Relaxed structures: P63/mmc BN(0001) on P-4m2 HgCdTe2(100) [zincblende (110)]

11 cells of BN(0001) on 2 of HgCdTe2(100), with [5-4-10] along [001]; the film is strained by +3.8% and −2.4% in the plane and +0.7% along its normal. The learned potential PET-MAD placed the film on the substrate, for up to three pairs of terminations. DFT then relaxed up to 6 Å on each side of the interface, with the rest of the substrate held and the rest of the film rigid, and the same atoms of each slab alone.

The interface (66 B, 10 Cd, 10 Hg, 66 N and 20 Te atoms), relaxed in r2SCAN+rVV10:
172
Lattice="0 6.5552 0 -9.2178 0 0 0 0 56" pbc="T T F"
Te -6.916 4.779 7.339
Te -2.307 4.779 7.339
Hg -4.61 6.106 8.137
Hg -0.001 6.106 8.137
Cd -6.911 3.359 9.779
Cd -2.302 3.359 9.779
Te -9.216 1.704 9.881
Te -4.607 1.704 9.881
Hg -4.609 0 12.161
Hg 0 0 12.161
Te -6.913 4.909 12.161
Te -2.304 4.909 12.161
Te -4.609 1.646 14.466
Te 0 1.646 14.466
Cd -6.913 3.278 14.466
Cd -2.304 3.278 14.466
Hg -4.609 0 16.77
Hg 0 0 16.77
Te -6.913 4.909 16.77
Te -2.304 4.909 16.77
Te -4.609 1.646 19.075
Te 0 1.646 19.075
Cd -6.913 3.278 19.075
Cd -2.304 3.278 19.075
Hg -4.609 0 21.379
Hg 0 0 21.379
Te -6.913 4.909 21.379
Te -2.304 4.909 21.379
Te -4.609 1.646 23.683
Te 0 1.646 23.683
Cd -6.913 3.278 23.683
Cd -2.304 3.278 23.683
Te -6.912 4.976 25.946
Te -2.303 4.974 25.947
Hg -4.605 0.115 26.095
Hg 0.001 0.113 26.098
Cd -6.916 2.854 27.724
Cd -2.302 2.852 27.727
Te -9.217 1.518 28.512
Te -4.609 1.522 28.506
N -1.911 4.51 31.946
N -1.073 0.338 31.991
B -6.375 0.552 31.993
N -7.776 0.934 31.994
B -3.862 1.147 31.993
N -5.263 1.53 32.02
B -1.348 1.743 31.988
N -2.749 2.126 31.981
B -8.052 2.339 31.981
N -0.235 2.722 31.985
B -5.537 2.935 31.981
N -6.939 3.318 31.953
B -3.024 3.532 31.965
N -4.425 3.914 31.959
B -0.509 4.128 31.961
B -7.213 4.725 31.953
N -8.615 5.106 31.952
B -4.699 5.321 31.962
N -6.101 5.702 31.96
B -2.186 5.917 31.968
N -3.587 6.298 31.975
B -8.89 6.512 31.976
B -1.052 0.371 35.287
N -6.354 0.585 35.288
B -7.756 0.967 35.288
N -3.841 1.18 35.289
B -5.242 1.563 35.287
N -1.327 1.776 35.288
B -2.728 2.159 35.287
N -8.031 2.372 35.287
B -0.214 2.754 35.287
N -5.517 2.969 35.287
B -6.918 3.35 35.287
N -3.003 3.564 35.286
B -4.404 3.946 35.286
N -0.489 4.16 35.286
B -1.89 4.542 35.287
N -7.193 4.756 35.285
B -8.594 5.138 35.286
N -4.679 5.352 35.286
B -6.08 5.734 35.287
N -2.165 5.948 35.287
B -3.566 6.33 35.288
N -8.868 6.544 35.288
N -1.085 0.294 38.523
B -6.388 0.508 38.523
N -7.789 0.89 38.523
B -3.874 1.104 38.523
N -5.275 1.486 38.523
B -1.36 1.7 38.523
N -2.761 2.082 38.523
B -8.064 2.295 38.523
N -0.247 2.678 38.523
B -5.55 2.891 38.523
N -6.951 3.273 38.523
B -3.036 3.487 38.523
N -4.437 3.869 38.523
B -0.522 4.083 38.523
N -1.923 4.465 38.523
B -7.226 4.679 38.523
N -8.627 5.061 38.523
B -4.712 5.275 38.523
N -6.113 5.657 38.523
B -2.198 5.871 38.523
N -3.599 6.253 38.523
B -8.902 6.467 38.523
B -1.084 0.3 41.782
N -6.386 0.514 41.782
B -7.788 0.896 41.782
N -3.872 1.11 41.782
B -5.274 1.492 41.782
N -1.358 1.706 41.782
B -2.76 2.088 41.782
N -8.062 2.302 41.782
B -0.246 2.684 41.782
N -5.548 2.898 41.782
B -6.95 3.28 41.782
N -3.034 3.494 41.782
B -4.436 3.876 41.782
N -0.52 4.09 41.782
B -1.922 4.472 41.782
N -7.224 4.686 41.782
B -8.626 5.068 41.782
N -4.71 5.282 41.782
B -6.112 5.664 41.782
N -2.196 5.878 41.782
B -3.598 6.26 41.782
N -8.9 6.473 41.782
N -1.099 0.26 45.158
B -6.401 0.473 45.158
N -7.803 0.856 45.158
B -3.887 1.069 45.158
N -5.289 1.452 45.158
B -1.373 1.665 45.158
N -2.775 2.048 45.158
B -8.077 2.261 45.158
N -0.261 2.643 45.158
B -5.563 2.857 45.158
N -6.965 3.239 45.158
B -3.049 3.453 45.158
N -4.451 3.835 45.158
B -0.535 4.049 45.158
N -1.937 4.431 45.158
B -7.239 4.645 45.158
N -8.641 5.027 45.158
B -4.725 5.241 45.158
N -6.127 5.623 45.158
B -2.211 5.837 45.158
N -3.613 6.219 45.158
B -8.915 6.433 45.158
B -1.065 0.317 48.507
N -6.368 0.53 48.508
B -7.769 0.913 48.507
N -3.854 1.126 48.508
B -5.255 1.509 48.507
N -1.34 1.722 48.508
B -2.741 2.105 48.507
N -8.044 2.318 48.508
B -0.227 2.701 48.507
N -5.53 2.914 48.508
B -6.931 3.297 48.507
N -3.016 3.51 48.508
B -4.417 3.893 48.507
N -0.502 4.106 48.508
B -1.903 4.489 48.507
N -7.206 4.702 48.508
B -8.607 5.085 48.507
N -4.692 5.298 48.508
B -6.093 5.681 48.507
N -2.178 5.894 48.508
B -3.579 6.277 48.507
N -8.882 6.49 48.508

The strained slab of P63/mmc BN(0001) alone (66 B and 66 N atoms), relaxed in r2SCAN+rVV10:
132
Lattice="0 6.5552 0 -9.2178 0 0 0 0 30.24" pbc="T T F"
N -1.058 0.295 6.767
B -6.36 0.508 6.767
N -7.762 0.891 6.767
B -3.846 1.104 6.767
N -5.248 1.487 6.767
B -1.332 1.7 6.767
N -2.734 2.083 6.767
B -8.036 2.296 6.767
N -0.22 2.679 6.767
B -5.522 2.892 6.767
N -6.923 3.275 6.767
B -3.008 3.488 6.767
N -4.41 3.871 6.767
B -0.494 4.083 6.767
N -1.895 4.466 6.767
B -7.198 4.679 6.767
N -8.599 5.062 6.767
B -4.684 5.275 6.767
N -6.085 5.658 6.767
B -2.17 5.871 6.767
N -3.572 6.254 6.767
B -8.874 6.467 6.767
B -1.042 0.339 10.112
N -6.345 0.553 10.112
B -7.746 0.935 10.112
N -3.831 1.149 10.112
B -5.232 1.531 10.112
N -1.317 1.745 10.112
B -2.718 2.127 10.112
N -8.021 2.341 10.112
B -0.204 2.723 10.112
N -5.507 2.937 10.112
B -6.908 3.319 10.112
N -2.993 3.533 10.112
B -4.394 3.915 10.112
N -0.479 4.129 10.112
B -1.88 4.511 10.112
N -7.182 4.725 10.112
B -8.584 5.107 10.112
N -4.669 5.321 10.112
B -6.07 5.703 10.112
N -2.155 5.917 10.112
B -3.556 6.299 10.112
N -8.859 6.513 10.112
N -1.056 0.32 13.488
B -6.358 0.534 13.489
N -7.76 0.916 13.488
B -3.844 1.13 13.489
N -5.246 1.512 13.488
B -1.33 1.726 13.489
N -2.732 2.108 13.488
B -8.034 2.322 13.489
N -0.218 2.704 13.488
B -5.52 2.918 13.489
N -6.922 3.3 13.488
B -3.006 3.514 13.489
N -4.408 3.896 13.488
B -0.492 4.11 13.489
N -1.894 4.492 13.488
B -7.196 4.706 13.489
N -8.598 5.088 13.488
B -4.682 5.302 13.489
N -6.084 5.684 13.488
B -2.168 5.897 13.489
N -3.57 6.28 13.488
B -8.872 6.493 13.489
B -1.054 0.327 16.747
N -6.357 0.541 16.747
B -7.758 0.923 16.747
N -3.843 1.137 16.747
B -5.244 1.519 16.747
N -1.329 1.732 16.747
B -2.73 2.115 16.747
N -8.033 2.328 16.747
B -0.216 2.711 16.747
N -5.519 2.924 16.747
B -6.92 3.307 16.747
N -3.005 3.52 16.747
B -4.406 3.903 16.747
N -0.491 4.116 16.747
B -1.892 4.498 16.747
N -7.195 4.712 16.747
B -8.596 5.094 16.747
N -4.681 5.308 16.747
B -6.082 5.69 16.747
N -2.167 5.904 16.747
B -3.568 6.286 16.747
N -8.871 6.5 16.747
N -1.069 0.286 20.123
B -6.371 0.5 20.124
N -7.773 0.882 20.123
B -3.857 1.096 20.124
N -5.259 1.478 20.123
B -1.343 1.692 20.124
N -2.745 2.074 20.123
B -8.047 2.288 20.124
N -0.232 2.67 20.123
B -5.533 2.883 20.124
N -6.935 3.266 20.123
B -3.019 3.479 20.124
N -4.421 3.862 20.123
B -0.505 4.075 20.124
N -1.907 4.458 20.123
B -7.209 4.671 20.124
N -8.611 5.054 20.123
B -4.695 5.267 20.124
N -6.097 5.65 20.123
B -2.181 5.863 20.124
N -3.583 6.246 20.123
B -8.885 6.459 20.124
B -1.036 0.344 23.473
N -6.339 0.557 23.473
B -7.74 0.94 23.473
N -3.825 1.153 23.473
B -5.226 1.536 23.473
N -1.311 1.749 23.473
B -2.712 2.132 23.473
N -8.015 2.345 23.473
B -0.198 2.728 23.473
N -5.501 2.941 23.473
B -6.902 3.324 23.473
N -2.987 3.537 23.473
B -4.388 3.919 23.473
N -0.473 4.133 23.473
B -1.874 4.515 23.473
N -7.177 4.728 23.473
B -8.578 5.111 23.473
N -4.663 5.324 23.473
B -6.064 5.707 23.473
N -2.149 5.92 23.473
B -3.55 6.303 23.473
N -8.853 6.516 23.473

The interface (66 B, 10 Cd, 10 Hg, 66 N and 20 Te atoms), relaxed in r2SCAN+rVV10:
172
Lattice="0 6.5552 0 -9.2178 0 0 0 0 56" pbc="T T F"
Te -9.214 1.51 7.341
Te -4.606 1.51 7.341
Cd -6.91 2.846 8.162
Cd -2.301 2.846 8.162
Hg -9.215 0.12 9.764
Hg -4.606 0.12 9.764
Te -6.912 4.975 9.932
Te -2.304 4.975 9.932
Te -4.609 1.646 12.186
Te 0 1.646 12.186
Cd -6.913 3.278 12.186
Cd -2.304 3.278 12.186
Hg -4.609 0 14.491
Hg 0 0 14.491
Te -6.913 4.909 14.491
Te -2.304 4.909 14.491
Te -4.609 1.646 16.795
Te 0 1.646 16.795
Cd -6.913 3.278 16.795
Cd -2.304 3.278 16.795
Hg -4.609 0 19.1
Hg 0 0 19.1
Te -6.913 4.909 19.1
Te -2.304 4.909 19.1
Te -4.609 1.646 21.404
Te 0 1.646 21.404
Cd -6.913 3.278 21.404
Cd -2.304 3.278 21.404
Hg -4.609 0 23.709
Hg 0 0 23.709
Te -6.913 4.909 23.709
Te -2.304 4.909 23.709
Te -9.209 1.702 25.979
Te -4.602 1.706 25.976
Cd -6.906 3.357 26.098
Cd -2.295 3.352 26.091
Hg -9.207 6.103 27.73
Hg -4.593 6.11 27.729
Te -6.898 4.798 28.502
Te -2.294 4.788 28.496
N -4.583 0.439 31.949
N -8.773 1.631 31.946
B -3.182 0.057 31.971
B -0.668 0.653 31.957
N -2.069 1.035 31.951
B -7.372 1.249 31.954
B -4.858 1.846 31.951
N -6.26 2.227 31.954
B -2.344 2.442 31.962
N -3.745 2.824 31.962
B -9.048 3.037 31.973
N -1.231 3.419 31.98
B -6.535 3.632 31.98
N -7.936 4.014 31.997
B -4.02 4.229 31.99
N -5.421 4.611 31.993
B -1.507 4.824 31.988
N -2.908 5.207 32.009
B -8.21 5.42 31.983
N -0.393 5.802 31.971
B -5.696 6.015 31.975
N -7.097 6.398 31.972
N -3.15 0.157 35.262
B -4.551 0.538 35.263
N -0.636 0.753 35.261
B -2.037 1.135 35.263
N -7.34 1.348 35.261
B -8.741 1.731 35.263
N -4.825 1.944 35.261
B -6.227 2.326 35.263
N -2.312 2.541 35.263
B -3.713 2.922 35.264
N -9.015 3.136 35.264
B -1.199 3.519 35.264
N -6.501 3.732 35.264
B -7.902 4.114 35.265
N -3.987 4.328 35.265
B -5.389 4.71 35.264
N -1.474 4.924 35.265
B -2.875 5.306 35.263
N -8.178 5.52 35.264
B -0.361 5.902 35.263
N -5.664 6.115 35.262
B -7.065 6.497 35.261
B -3.169 0.067 38.539
N -4.571 0.449 38.538
B -0.655 0.663 38.539
N -2.057 1.045 38.538
B -7.359 1.259 38.539
N -8.761 1.641 38.538
B -4.845 1.855 38.539
N -6.247 2.237 38.538
B -2.331 2.45 38.539
N -3.733 2.833 38.538
B -9.035 3.046 38.539
N -1.219 3.429 38.538
B -6.521 3.642 38.539
N -7.923 4.024 38.538
B -4.007 4.238 38.539
N -5.409 4.62 38.538
B -1.493 4.834 38.539
N -2.895 5.216 38.538
B -8.197 5.43 38.539
N -0.381 5.812 38.538
B -5.683 6.026 38.539
N -7.085 6.408 38.538
N -3.168 0.073 41.797
B -4.569 0.456 41.797
N -0.654 0.669 41.797
B -2.055 1.051 41.797
N -7.358 1.265 41.797
B -8.759 1.647 41.797
N -4.844 1.861 41.797
B -6.245 2.243 41.797
N -2.33 2.457 41.797
B -3.731 2.839 41.797
N -9.034 3.053 41.797
B -1.217 3.435 41.797
N -6.52 3.649 41.797
B -7.921 4.031 41.797
N -4.006 4.245 41.797
B -5.407 4.627 41.797
N -1.492 4.841 41.797
B -2.893 5.223 41.797
N -8.196 5.437 41.797
B -0.379 5.819 41.797
N -5.682 6.032 41.797
B -7.083 6.415 41.797
B -3.182 0.032 45.174
N -4.584 0.415 45.173
B -0.668 0.628 45.174
N -2.07 1.011 45.173
B -7.372 1.224 45.174
N -8.774 1.607 45.173
B -4.858 1.82 45.174
N -6.26 2.203 45.173
B -2.344 2.416 45.174
N -3.746 2.799 45.173
B -9.048 3.012 45.174
N -1.232 3.394 45.173
B -6.534 3.608 45.174
N -7.936 3.99 45.173
B -4.02 4.204 45.174
N -5.422 4.586 45.173
B -1.506 4.8 45.174
N -2.908 5.182 45.173
B -8.21 5.396 45.174
N -0.394 5.778 45.173
B -5.696 5.992 45.174
N -7.098 6.374 45.173
N -3.15 0.089 48.524
B -4.551 0.472 48.523
N -0.636 0.685 48.524
B -2.037 1.068 48.523
N -7.34 1.281 48.524
B -8.741 1.664 48.523
N -4.826 1.877 48.524
B -6.227 2.26 48.523
N -2.312 2.473 48.524
B -3.713 2.856 48.523
N -9.016 3.069 48.524
B -1.199 3.452 48.523
N -6.502 3.665 48.524
B -7.903 4.048 48.523
N -3.988 4.261 48.524
B -5.389 4.644 48.523
N -1.474 4.857 48.524
B -2.875 5.24 48.523
N -8.178 5.453 48.524
B -0.361 5.836 48.523
N -5.664 6.049 48.524
B -7.065 6.432 48.523
